Relaxed point defects in Si2Ni8Al8Ir (R3m)

Each is one defect in a periodic cell, named by the atoms that it adds and removes. Nearby atoms may have rearranged, and its site needn't be the most stable one. Unless it was free, the lattice is the bulk crystal's, which may come from another functional.

One interstitial He atom (Al32HeIr4Ni32Si8), relaxed in r2SCAN with the lattice free:
77
Lattice="-4.0632 -7.0377 0 0 14.0755 0 0 23.4591 -16.3191" pbc="T T T"
He 0 23.459 -16.299
Si -2.093 22.251 -15.649
Si 0 25.876 -15.649
Si -1.971 29.289 -15.649
Si 0 32.843 -15.64
Ni -2.059 24.648 -14.835
Ni 0 28.151 -14.834
Ni -2.004 31.686 -14.835
Ni 0 35.157 -14.835
Al -2.022 19.935 -14.029
Al 0 23.459 -13.96
Al -2.041 26.973 -14.029
Al 0 30.508 -14.029
Ir -2.034 22.285 -13.233
Ir 0 25.808 -13.233
Ir -2.029 29.323 -13.233
Ir 0 32.843 -13.198
Al -2.034 17.593 -12.197
Al 0 21.116 -12.197
Al -2.03 24.631 -12.197
Al 0 28.151 -12.194
Ni -2.032 19.94 -11.512
Ni 0 23.459 -11.482
Ni -2.032 26.978 -11.512
Ni 0 30.497 -11.512
Al -2.03 15.247 -10.577
Al 0 18.767 -10.572
Al -2.034 22.285 -10.577
Al 0 25.807 -10.577
Ni -2.03 10.555 -9.742
Ni 0 14.075 -9.748
Ni -2.034 17.593 -9.742
Ni 0 21.115 -9.742
Al -2.031 12.903 -8.98
Al 0 16.421 -8.98
Al -2.032 19.94 -8.98
Al 0 23.459 -8.972
Ni -2.031 8.211 -8.1
Ni 0 11.729 -8.1
Ni -2.032 15.249 -8.1
Ni 0 18.767 -8.104
Al -2.032 10.557 -7.294
Al 0 14.075 -7.302
Al -2.031 17.595 -7.294
Al 0 21.113 -7.294
Ni -2.032 5.865 -6.5
Ni 0 9.384 -6.498
Ni -2.031 12.903 -6.5
Ni 0 16.421 -6.5
Al -2.031 8.211 -5.621
Al 0 11.729 -5.621
Al -2.032 15.249 -5.621
Al 0 18.767 -5.623
Ni 0 14.075 -4.867
Ni -2.031 3.519 -4.846
Ni 0 7.037 -4.846
Ni -2.032 10.557 -4.846
Al -2.03 5.864 -4.035
Al 0 9.384 -4.037
Al -2.033 12.902 -4.035
Al 0 16.423 -4.035
Ni 0 4.692 -3.055
Ni -2.032 1.173 -3.048
Ni -2.031 8.211 -3.048
Ni 0 11.729 -3.048
Al -2.029 3.521 -2.381
Al 0 7.034 -2.381
Al -2.035 10.558 -2.381
Al 0 14.075 -2.425
Ni -2.038 -1.177 -1.539
Ni 0 2.353 -1.539
Ni -2.025 5.861 -1.539
Ni 0 9.384 -1.543
Si -2.078 1.2 -0.772
Si 0 4.692 -0.777
Si -1.985 8.238 -0.772
Si 0 11.676 -0.772
